Relaxed structures from a DFT study of these cases:
- an O vacancy with added S near the interface of amorphous HfO2 on amorphous InGaZn4O7
- an O vacancy near the interface of amorphous HfO2 on amorphous InGaZn4O7

They can include metastable forms and reference structures, such as a clean host or a free molecule. Learned potentials proposed many of the starting structures, and made any amorphous part.

A periodic cell (Ga11Hf40In11O156SZn44, charge +3, net moment 1 μB), relaxed in r2SCAN:
263
Lattice="11 0 0 0 11 0 0 0 26.5684" pbc="T T T"
O 4.396 8.633 0.11
O 10.938 7.129 0.569
O 2.952 6.493 0.657
In 1.403 2.567 0.839
O 9.692 9.5 0.9
O 6.728 8.984 0.957
Zn 0.092 10.827 1.028
Zn 7.325 7.145 1.145
O 1.881 10.026 1.201
O 6.161 5.59 1.328
Zn 5.938 1.814 1.424
Zn 2.851 8.402 1.41
O 5.176 0.027 1.47
O 1.28 4.521 1.487
In 7.973 10.512 1.62
Zn 3.306 0.114 2.03
O 10.814 1.592 2.013
Zn 4.404 6.045 1.981
Zn 10.153 7.936 2.198
O 7.764 1.463 2.306
O 2.588 1.878 2.442
O 5.34 3.286 2.489
Zn 5.477 9.208 2.544
O 8.858 4.15 2.678
Zn 6.886 4.384 2.704
Ga 9.264 2.387 2.775
O 8.401 7.294 2.808
O 4.187 7.841 2.857
Zn 1.455 5.219 3.23
O 3.445 5.451 3.623
O 7.023 9.988 3.592
Zn 0.959 1.867 3.698
In 3.698 3.24 3.7
O 0.091 6.542 3.654
O 10.251 9.203 3.914
O 3.993 10.596 3.885
In 9.015 5.736 4.124
Zn 5.771 0.292 4.371
O 1.692 3.548 4.422
O 9.929 1.898 4.505
Zn 8.185 8.718 4.473
O 7.046 4.919 4.605
Ga 3.614 7.091 4.596
O 2.178 8.389 4.61
Zn 10.133 10.967 4.703
Ga 0.388 7.983 4.775
O 5.007 2.111 4.986
O 1.278 0.342 5.067
Ga 2.761 10.092 5.098
Zn 6.344 3.403 5.49
O 8.228 7.223 5.697
O 5.035 7.452 5.71
Zn 1.015 4.689 5.902
O 10.018 4.992 5.862
Zn 9.537 3.099 6.086
Zn 6.485 6.188 6.075
O 8.883 10.417 6.093
O 2.356 6.08 6.259
O 6.029 10.933 6.377
Ga 1.155 1.38 6.625
O 0.044 7.928 6.575
Zn 4.64 1.358 6.726
O 7.75 2.489 6.716
Zn 5.395 9.056 6.74
O 3.424 9.695 6.791
Ga 7.712 0.584 6.903
O 0.409 3.012 6.915
O 5.359 4.57 6.875
In 9.435 6.574 7.332
Zn 10.17 9.567 7.329
O 2.826 1.251 7.401
Zn 3.685 5.28 7.476
Zn 1.936 7.553 7.527
O 0.12 0.27 7.693
O 7.617 5.577 8.05
In 6.567 3.716 8.435
O 6.373 8.432 8.393
Ga 2.705 10.521 8.371
O 5.2 2.096 8.464
O 7.791 0.38 8.726
Zn 0.596 3.914 8.701
O 10.703 5.639 8.748
O 1.609 9.058 8.706
O 3.473 6.869 8.84
O 9.481 8.427 8.824
O 2.564 4.154 8.869
Zn 3.264 2.366 9.197
Zn 5.736 0.565 9.444
Ga 0.202 0.911 9.425
Zn 4.579 8.366 9.408
O 4.209 10.278 9.526
In 6.692 6.512 9.662
In 7.794 9.45 9.704
O 2.009 0.725 9.808
O 10.642 2.584 9.766
O 5.317 4.888 10.069
In 0.212 8.991 10.197
O 7.337 3.197 10.444
In 3.266 5.475 10.441
O 10.148 10.761 10.397
Zn 8.187 1.442 10.492
Ga 10.235 6.011 10.464
O 8.406 6.243 10.924
O 5.818 7.924 10.89
O 6.76 0.121 10.979
O 3.995 2.089 11.044
O 0.442 7.207 11.153
Zn 5.516 3.325 11.361
In 3.41 10.947 11.457
Zn 8.388 4.359 11.636
Zn 10.83 2.695 11.689
O 10.389 4.598 11.671
O 8.364 9.127 11.726
O 1.655 9.757 11.883
O 2.233 4.498 12.04
O 3.592 6.741 12.198
Zn 9.534 10.656 12.248
O 9.184 1.641 12.255
Zn 2.022 7.921 12.271
Zn 2.656 2.585 12.407
Zn 8.196 7.416 12.628
Ga 5.05 7.787 12.624
O 4.739 9.658 12.617
Zn 6.688 10.14 12.613
O 0.916 1.809 12.994
Zn 0.556 5.378 13.061
O 5.096 3.795 13.249
O 3.568 0.847 13.445
O 6.43 6.839 13.426
O 8.208 4.15 13.559
Zn 3.386 5.057 13.606
Zn 1.139 10.828 13.681
O 1.354 7.02 13.826
Ga 8.664 2.398 13.912
O 9.452 6.731 13.936
O 10.198 9.936 13.897
S 6.766 1.202 14.002
Zn 6.432 4.936 14.011
Zn 10.769 8.077 14.348
O 7.176 9.266 14.296
O 2.766 3.147 14.388
Zn 4.088 10.166 14.516
O 10.876 4.333 14.618
O 4.489 8.13 14.725
Hf 4.525 2.256 14.788
O 2.202 9.571 14.815
Hf 0.88 2.597 15.042
O 9.751 1.855 15.292
Hf 9.248 5.298 15.377
O 3.09 5.666 15.449
Hf 8.73 10.088 15.386
Hf 2.554 7.62 15.479
Hf 6.45 7.734 15.55
O 1.149 0.725 15.555
O 7.198 5.817 15.64
O 4.685 0.601 15.997
O 4.991 3.692 16.106
O 0.643 7.891 16.2
O 8.46 8.244 16.21
O 7.573 0.512 16.328
O 8.187 3.753 16.255
O 10.253 9.948 16.622
O 1.739 3.253 16.799
Hf 1.342 10.229 16.889
O 5.325 6.541 17.047
O 5.885 9.081 17.001
Hf 3.306 4.586 17.176
O 9.813 5.978 17.19
O 2.903 8.766 17.199
Hf 8.773 2.075 17.258
Hf 6.576 4.701 17.418
Hf 10.134 7.971 17.544
Hf 5.831 0.037 17.627
O 1.96 0.662 18.107
O 10.216 3.466 18.136
Hf 4.45 7.905 18.219
O 10.21 0.988 18.274
O 7.25 2.884 18.338
O 2.917 6.226 18.302
Hf 0.909 2.259 18.547
O 4.854 4.264 18.529
O 0.325 9.397 18.678
O 7.572 0.328 18.802
O 7.651 5.805 18.771
O 8.756 8.653 18.94
O 4.731 9.891 18.939
O 5.107 1.478 19.19
O 2.31 3.792 19.197
Hf 9.531 5.074 19.224
O 0.272 6.859 19.334
Hf 9.398 10.577 19.558
O 5.633 7.425 19.839
Hf 4.174 3.218 20.108
Hf 1.827 5.66 20.095
Hf 7.191 1.98 20.257
Hf 7.661 7.664 20.305
O 8.606 3.633 20.427
Hf 1.076 8.754 20.395
Hf 4.355 10.959 20.549
O 0.627 1.982 20.553
O 2.77 7.556 20.599
O 2.402 10.284 20.602
O 10.94 4.661 20.742
O 8.957 1.114 20.794
O 8.962 6.371 20.986
O 5.9 3.377 21.112
O 10.881 10.337 21.072
O 3.336 1.644 21.199
O 3.57 4.986 21.181
O 8.35 9.512 21.282
O 6.2 0.482 21.364
Hf 9.988 2.713 21.587
Hf 4.694 7.376 21.673
Hf 1.577 0.689 21.866
O 4.722 9.438 21.889
O 10.966 7.969 22.07
O 6.717 7.969 22.163
O 1.408 5.933 22.316
Hf 10.237 5.885 22.495
O 5.768 5.865 22.63
O 7.891 2.524 22.722
Hf 6.629 10.019 22.677
Hf 9.922 9.826 22.875
O 10.831 1.159 22.966
O 1.793 3.25 22.996
Hf 6.541 4.043 22.951
Hf 2.985 4.704 23.149
O 1.581 9.725 23.066
O 10.34 3.93 23.204
O 3.571 7.268 23.363
O 8.278 5.41 23.543
Hf 1.543 7.703 23.484
O 4.643 3.479 23.616
O 8.308 10.849 23.567
O 2.355 0.97 23.815
O 8.871 8.203 23.763
Hf 7.113 7.075 24.101
O 5.749 0.61 24.206
Hf 0.575 2.47 24.485
O 10.969 6.705 24.501
O 6.088 8.891 24.491
Hf 7.759 1.451 24.652
Hf 4.035 1.863 24.775
O 10.753 9.683 24.797
Zn 9.151 4.103 24.881
O 2.469 5.669 24.87
O 7.134 3.518 25.017
O 9.527 2.158 25.127
Hf 1.834 10.417 25.107
O 5.601 6.109 25.244
O 2.139 8.386 25.303
Hf 3.913 7.157 25.478
O 2.473 2.884 25.628
Hf 9.841 8.093 25.67
O 3.698 0.051 25.752
O 0.037 4.086 25.751
O 8.147 7.051 25.939
O 0.777 0.927 26.034
Hf 5.578 10.182 26.043
O 7.318 0.35 26.312
O 5.233 2.636 26.322
Zn 5.926 4.468 26.29
Hf 1.097 5.674 26.412

A periodic cell (Ga11Hf40In11O156SZn44, charge +4), relaxed in r2SCAN:
263
Lattice="11 0 0 0 11 0 0 0 26.5684" pbc="T T T"
O 4.394 8.63 0.138
O 10.935 7.13 0.561
O 2.948 6.485 0.669
In 1.445 2.531 0.857
O 9.695 9.502 0.889
O 6.728 8.951 0.966
Zn 0.13 10.797 1.049
Zn 7.335 7.112 1.144
O 6.181 5.547 1.326
O 1.885 9.992 1.343
Zn 5.935 1.8 1.433
O 1.276 4.489 1.477
Zn 2.863 8.372 1.468
O 5.197 10.991 1.509
In 7.976 10.498 1.624
O 10.842 1.573 2.02
Zn 4.416 6.013 1.98
Zn 3.328 0.072 2.098
Zn 10.149 7.926 2.192
O 7.78 1.449 2.305
O 2.632 1.855 2.457
O 5.385 3.26 2.544
Zn 5.503 9.154 2.577
O 8.874 4.125 2.684
Zn 6.916 4.367 2.722
Ga 9.286 2.358 2.784
O 8.402 7.259 2.794
O 4.227 7.787 2.879
Zn 1.464 5.176 3.223
O 3.456 5.401 3.609
O 0.101 6.501 3.64
O 7.046 9.957 3.592
Zn 0.981 1.837 3.703
In 3.723 3.212 3.738
O 10.261 9.161 3.901
O 4.014 10.539 3.941
In 9.047 5.714 4.124
Zn 5.787 0.255 4.377
O 1.709 3.519 4.424
O 9.955 1.862 4.511
O 2.197 8.34 4.545
Zn 8.217 8.737 4.539
O 7.077 4.867 4.626
Ga 3.613 7.014 4.631
Zn 10.172 10.931 4.707
Ga 0.414 7.945 4.753
O 5.031 2.066 5.007
O 1.296 0.291 5.052
Ga 2.76 10.018 5.128
Zn 6.396 3.332 5.505
O 8.244 7.176 5.678
O 5.069 7.361 5.706
Zn 1.046 4.685 5.901
O 10.045 4.956 5.857
Zn 9.576 3.057 6.106
Zn 6.526 6.112 6.127
O 8.884 10.332 6.053
O 2.4 6.085 6.246
O 6.008 10.848 6.369
Ga 1.2 1.35 6.602
O 0.091 7.906 6.555
O 7.778 2.403 6.709
Zn 5.375 8.973 6.728
Zn 4.675 1.31 6.754
O 3.322 9.491 6.844
Ga 7.709 0.488 6.884
O 0.474 2.992 6.9
O 5.372 4.496 6.889
In 9.47 6.549 7.325
Zn 10.226 9.546 7.332
O 2.859 1.126 7.374
Zn 3.712 5.275 7.479
Zn 1.985 7.621 7.549
O 0.099 0.288 7.646
O 7.617 5.516 7.974
O 6.363 8.325 8.34
Ga 2.678 10.445 8.416
O 5.218 2.005 8.512
In 6.588 3.628 8.459
O 7.74 0.259 8.693
Zn 0.675 3.9 8.681
O 10.723 5.585 8.719
O 9.447 8.37 8.726
O 3.509 6.858 8.846
O 1.484 9.066 8.807
O 2.636 4.128 8.866
Zn 3.314 2.333 9.215
Ga 0.237 0.919 9.379
Zn 4.631 8.339 9.416
Zn 5.795 0.456 9.484
In 6.71 6.432 9.618
O 4.203 10.236 9.563
In 7.777 9.307 9.724
O 2.037 0.745 9.791
O 10.712 2.602 9.753
O 5.376 4.825 10.107
In 10.975 8.94 10.285
O 10.108 10.875 10.34
Zn 8.291 1.315 10.429
O 7.405 3.077 10.396
Ga 10.285 5.93 10.444
In 3.321 5.455 10.452
O 8.431 6.143 10.859
O 6.005 7.968 10.854
O 6.923 10.884 10.973
O 3.989 2.095 11.094
O 0.523 7.12 11.097
Zn 5.598 3.222 11.473
O 8.943 8.89 11.503
In 3.32 10.973 11.468
Zn 8.405 4.278 11.592
Zn 10.814 2.655 11.678
O 10.406 4.559 11.693
O 1.572 9.796 11.929
O 2.244 4.569 12.06
O 3.656 6.843 12.12
Zn 2.036 7.946 12.19
Zn 9.536 10.634 12.236
O 9.195 1.608 12.278
Zn 2.656 2.65 12.429
Zn 8.287 7.395 12.53
Ga 5.128 7.868 12.537
O 4.69 9.697 12.584
Zn 6.503 10.459 12.767
O 0.914 1.845 13.011
Zn 0.525 5.456 13.053
O 5.012 4.039 13.259
S 6.469 1.669 13.406
O 6.513 7.002 13.413
O 3.458 0.849 13.491
O 8.223 4.209 13.543
Zn 3.368 5.148 13.622
Zn 1.149 10.89 13.696
O 1.384 7.097 13.801
Ga 8.552 2.405 13.878
Zn 6.456 5.058 13.949
O 9.512 6.744 13.9
O 10.22 10.011 13.924
Zn 10.767 8.147 14.31
O 7.182 9.492 14.256
O 2.742 3.193 14.395
Zn 4.069 10.211 14.518
O 10.883 4.372 14.632
O 4.486 8.212 14.745
Hf 4.492 2.299 14.827
O 2.194 9.654 14.86
Hf 0.865 2.648 15.03
O 9.649 1.823 15.237
Hf 9.239 5.329 15.345
Hf 8.749 10.231 15.393
O 3.071 5.725 15.472
Hf 2.554 7.676 15.467
Hf 6.476 7.822 15.523
O 1.094 0.774 15.595
O 7.199 5.887 15.609
O 4.699 0.65 15.988
O 4.968 3.735 16.131
O 8.464 8.333 16.139
O 8.163 3.797 16.239
O 0.624 7.97 16.177
O 7.576 0.567 16.368
O 10.238 10.014 16.678
O 1.732 3.292 16.798
Hf 1.33 10.254 16.904
O 5.358 6.616 17.018
O 5.904 9.145 16.987
Hf 8.725 2.114 17.236
Hf 3.291 4.635 17.194
O 9.791 6.024 17.163
O 2.896 8.796 17.206
Hf 6.567 4.759 17.398
Hf 10.116 8.009 17.53
Hf 5.866 0.096 17.609
O 1.947 0.7 18.111
O 10.21 3.509 18.127
Hf 4.477 7.971 18.194
O 10.181 1.038 18.282
O 7.228 2.926 18.332
O 2.93 6.278 18.333
Hf 0.9 2.311 18.539
O 4.855 4.336 18.537
O 0.331 9.397 18.682
O 7.652 5.853 18.767
O 7.546 0.359 18.875
O 8.735 8.682 18.927
O 4.752 9.937 18.934
O 5.104 1.529 19.193
O 2.303 3.836 19.192
Hf 9.538 5.128 19.216
O 0.233 6.845 19.311
Hf 9.367 10.608 19.56
O 5.609 7.449 19.838
Hf 4.177 3.261 20.1
Hf 1.815 5.702 20.101
Hf 7.184 2.014 20.259
Hf 7.641 7.686 20.292
O 8.608 3.662 20.414
Hf 1.073 8.81 20.416
Hf 4.357 0.003 20.539
O 0.617 2.019 20.543
O 2.395 10.337 20.586
O 2.726 7.584 20.662
O 8.955 1.151 20.811
O 10.925 4.688 20.759
O 8.946 6.404 20.985
O 5.892 3.41 21.122
O 10.864 10.376 21.07
O 3.328 1.692 21.183
O 3.558 5.012 21.203
O 8.334 9.544 21.283
O 6.182 0.527 21.389
Hf 9.987 2.751 21.583
Hf 4.679 7.401 21.677
Hf 1.578 0.744 21.861
O 4.71 9.464 21.879
O 10.952 7.994 22.069
O 6.706 7.994 22.161
O 1.39 5.941 22.33
Hf 10.219 5.923 22.494
O 5.785 5.893 22.635
O 7.889 2.549 22.724
Hf 6.612 10.044 22.673
Hf 9.906 9.864 22.868
O 10.826 1.173 22.975
O 1.733 3.251 22.974
Hf 6.521 4.064 22.958
O 1.593 9.743 23.029
O 10.315 3.949 23.219
Hf 2.945 4.705 23.154
O 3.571 7.254 23.372
O 8.287 5.456 23.528
Hf 1.544 7.719 23.471
O 4.621 3.506 23.637
O 8.291 10.881 23.571
O 2.381 0.995 23.8
O 8.851 8.244 23.774
Hf 7.101 7.103 24.109
O 5.737 0.636 24.227
Hf 0.548 2.483 24.505
O 10.965 6.739 24.49
O 6.065 8.912 24.494
Hf 7.729 1.464 24.67
Hf 4.052 1.893 24.834
O 10.77 9.693 24.776
Zn 9.116 4.111 24.866
O 2.451 5.676 24.878
O 7.162 3.556 24.998
Hf 1.838 10.438 25.047
O 9.515 2.164 25.144
O 5.601 6.119 25.264
O 2.165 8.421 25.282
Hf 3.899 7.154 25.491
O 2.423 2.913 25.608
O 10.989 4.112 25.738
Hf 9.845 8.114 25.662
O 3.681 0.058 25.775
O 8.144 7.067 25.94
O 0.789 0.914 26.04
Hf 5.555 10.185 26.052
O 7.305 0.34 26.32
Zn 5.923 4.436 26.276
O 5.189 2.623 26.373
Hf 1.079 5.659 26.42

A periodic cell (Ga11Hf40In11O156SZn44, charge +4), relaxed in r2SCAN:
263
Lattice="11 0 0 0 11 0 0 0 26.5684" pbc="T T T"
O 4.399 8.633 0.118
O 10.938 7.135 0.571
O 2.951 6.487 0.656
In 1.406 2.561 0.851
O 9.685 9.501 0.909
O 6.721 8.96 0.97
Zn 0.099 10.816 1.039
Zn 7.324 7.126 1.15
O 1.881 10.014 1.238
O 6.17 5.565 1.325
Zn 5.924 1.818 1.432
Zn 2.85 8.388 1.417
O 5.198 0.008 1.481
O 1.272 4.515 1.484
In 7.963 10.506 1.628
Zn 3.317 0.103 2.027
O 10.818 1.583 2.023
Zn 4.404 6.026 1.975
Zn 10.149 7.929 2.201
O 7.758 1.458 2.311
O 2.603 1.867 2.441
O 5.36 3.282 2.527
Zn 5.473 9.191 2.565
O 8.863 4.137 2.691
Zn 6.9 4.381 2.72
Ga 9.264 2.37 2.788
O 8.395 7.276 2.808
O 4.193 7.816 2.86
Zn 1.454 5.201 3.23
O 3.446 5.428 3.618
O 7.031 9.968 3.595
Zn 0.965 1.846 3.7
In 3.698 3.228 3.715
O 0.091 6.524 3.654
O 10.256 9.177 3.917
O 4.009 10.565 3.875
In 9.029 5.724 4.131
Zn 5.78 0.28 4.366
O 1.689 3.53 4.419
O 9.931 1.871 4.515
Zn 8.195 8.719 4.505
O 7.057 4.892 4.622
Ga 3.623 7.06 4.603
O 2.189 8.362 4.619
Zn 10.151 10.943 4.707
Ga 0.398 7.961 4.776
O 5.009 2.089 4.986
O 1.288 0.319 5.063
Ga 2.773 10.068 5.091
Zn 6.357 3.367 5.503
O 8.229 7.196 5.696
O 5.053 7.414 5.707
Zn 1.02 4.664 5.907
O 10.025 4.97 5.866
Zn 9.547 3.077 6.097
Zn 6.497 6.151 6.104
O 8.888 10.368 6.084
O 2.369 6.047 6.264
O 6.039 10.91 6.369
Ga 1.159 1.357 6.625
O 0.045 7.897 6.575
Zn 4.635 1.323 6.718
O 7.761 2.455 6.714
Zn 5.408 9.027 6.727
O 3.455 9.691 6.778
Ga 7.724 0.551 6.886
O 0.42 2.991 6.92
O 5.369 4.538 6.886
In 9.447 6.544 7.336
Zn 10.183 9.538 7.339
O 2.828 1.231 7.401
Zn 3.69 5.242 7.493
Zn 1.94 7.502 7.536
O 0.114 0.25 7.687
O 7.619 5.548 8.028
O 6.386 8.392 8.367
Ga 2.723 10.498 8.361
O 5.203 2.055 8.461
In 6.571 3.674 8.454
O 7.8 0.332 8.71
Zn 0.623 3.891 8.71
O 10.732 5.62 8.746
O 1.627 9.029 8.68
O 9.502 8.389 8.836
O 2.589 4.125 8.886
O 3.496 6.828 8.854
Zn 3.285 2.336 9.211
Zn 5.763 0.493 9.369
Ga 0.214 0.889 9.421
Zn 4.596 8.338 9.393
O 4.222 10.25 9.518
In 6.687 6.463 9.649
In 7.809 9.374 9.71
O 2.02 0.69 9.8
O 10.66 2.561 9.765
O 5.356 4.825 10.107
In 0.261 8.975 10.195
O 7.382 3.151 10.413
O 10.156 10.726 10.381
Zn 8.213 1.392 10.475
In 3.318 5.435 10.468
Ga 10.251 5.995 10.456
O 8.415 6.232 10.907
O 5.859 7.909 10.863
O 6.791 10.991 10.89
O 3.99 2.074 11.07
O 0.424 7.202 11.181
Zn 5.585 3.211 11.452
In 3.424 10.942 11.459
Zn 8.389 4.337 11.616
Zn 10.805 2.685 11.691
O 10.386 4.587 11.67
O 8.353 9.144 11.784
O 1.677 9.732 11.873
O 2.224 4.524 12.058
O 9.191 1.596 12.236
O 3.627 6.763 12.194
Zn 9.614 10.637 12.249
Zn 2.034 7.896 12.277
Zn 2.632 2.598 12.4
Zn 8.249 7.398 12.601
Ga 5.083 7.822 12.591
O 4.799 9.685 12.599
Zn 6.734 10.239 12.626
O 0.902 1.815 12.99
Zn 0.507 5.406 13.078
O 5.038 3.935 13.271
S 6.479 1.522 13.373
O 6.486 6.956 13.447
O 3.441 0.791 13.476
O 8.189 4.155 13.546
Zn 3.358 5.088 13.622
Zn 1.22 10.858 13.681
O 1.363 7.027 13.85
Ga 8.527 2.351 13.863
O 9.504 6.705 13.903
O 10.257 9.962 13.907
Zn 6.431 5.018 13.989
Zn 10.764 8.104 14.35
O 7.157 9.5 14.331
O 2.746 3.14 14.394
Zn 4.11 10.172 14.508
O 10.844 4.294 14.624
O 4.493 8.166 14.731
Hf 4.502 2.248 14.804
O 2.214 9.592 14.851
Hf 0.88 2.595 15.021
O 9.599 1.704 15.215
Hf 9.232 5.29 15.361
Hf 8.775 10.261 15.386
O 3.09 5.681 15.466
Hf 2.563 7.636 15.498
O 1.096 0.736 15.583
O 7.204 5.854 15.629
Hf 6.479 7.8 15.553
O 4.704 0.611 15.982
O 4.976 3.683 16.119
O 8.473 8.321 16.127
O 8.167 3.752 16.233
O 0.636 7.943 16.203
O 7.565 0.533 16.402
O 10.245 9.991 16.666
O 1.724 3.255 16.794
Hf 1.34 10.231 16.902
O 5.363 6.593 17.032
O 5.892 9.111 17.013
Hf 3.291 4.583 17.179
O 9.791 6.006 17.161
O 2.903 8.774 17.219
Hf 8.716 2.081 17.251
Hf 6.566 4.727 17.412
Hf 10.106 7.998 17.526
Hf 5.861 0.069 17.622
O 1.946 0.671 18.117
O 10.21 3.488 18.122
Hf 4.472 7.941 18.217
O 10.176 1.014 18.286
O 7.23 2.904 18.345
O 2.92 6.237 18.299
Hf 0.898 2.277 18.539
O 4.853 4.304 18.531
O 0.32 9.385 18.686
O 7.657 5.82 18.766
O 7.542 0.341 18.896
O 8.73 8.667 18.925
O 4.748 9.909 18.952
O 5.098 1.503 19.197
O 2.306 3.804 19.188
Hf 9.543 5.1 19.215
O 0.242 6.832 19.316
Hf 9.37 10.59 19.573
O 5.626 7.421 19.844
Hf 4.175 3.233 20.101
Hf 1.827 5.681 20.081
Hf 7.19 1.995 20.276
Hf 7.651 7.67 20.299
O 8.616 3.644 20.418
Hf 1.075 8.785 20.407
O 0.623 1.994 20.547
O 2.754 7.567 20.613
O 2.4 10.307 20.611
Hf 4.357 10.982 20.552
O 8.963 1.133 20.822
O 10.935 4.669 20.756
O 8.957 6.385 20.982
O 5.891 3.397 21.12
O 10.874 10.356 21.076
O 3.33 1.67 21.198
O 3.558 4.993 21.193
O 8.343 9.527 21.287
O 6.183 0.513 21.399
Hf 9.997 2.734 21.584
Hf 4.686 7.39 21.676
Hf 1.579 0.72 21.873
O 4.723 9.447 21.888
O 10.958 7.983 22.074
O 6.718 7.975 22.163
O 1.399 5.943 22.321
Hf 10.233 5.908 22.485
O 5.778 5.881 22.636
O 7.884 2.538 22.721
Hf 6.629 10.026 22.674
Hf 9.923 9.857 22.882
O 10.825 1.163 22.978
O 1.741 3.245 22.973
Hf 6.52 4.056 22.956
Hf 2.95 4.699 23.145
O 1.573 9.739 23.063
O 10.324 3.94 23.22
O 3.57 7.266 23.367
O 8.293 5.449 23.526
Hf 1.541 7.712 23.485
O 4.623 3.497 23.633
O 8.3 10.877 23.567
O 2.362 0.988 23.822
O 8.857 8.242 23.782
Hf 7.111 7.093 24.112
O 5.742 0.631 24.233
Hf 0.557 2.477 24.5
O 10.965 6.729 24.502
O 6.079 8.904 24.49
Hf 7.733 1.459 24.663
Hf 4.045 1.893 24.834
O 10.759 9.699 24.805
Zn 9.121 4.106 24.862
O 2.454 5.677 24.866
O 7.165 3.554 24.999
O 9.518 2.167 25.14
Hf 1.834 10.431 25.093
O 5.606 6.113 25.258
O 2.155 8.405 25.298
Hf 3.908 7.151 25.479
O 2.429 2.914 25.615
O 0.001 4.103 25.748
Hf 9.841 8.11 25.674
O 3.689 0.061 25.776
O 8.143 7.061 25.949
O 0.774 0.93 26.046
Hf 5.568 10.189 26.04
O 7.323 0.333 26.313
Zn 5.928 4.441 26.279
O 5.194 2.629 26.365
Hf 1.082 5.67 26.411
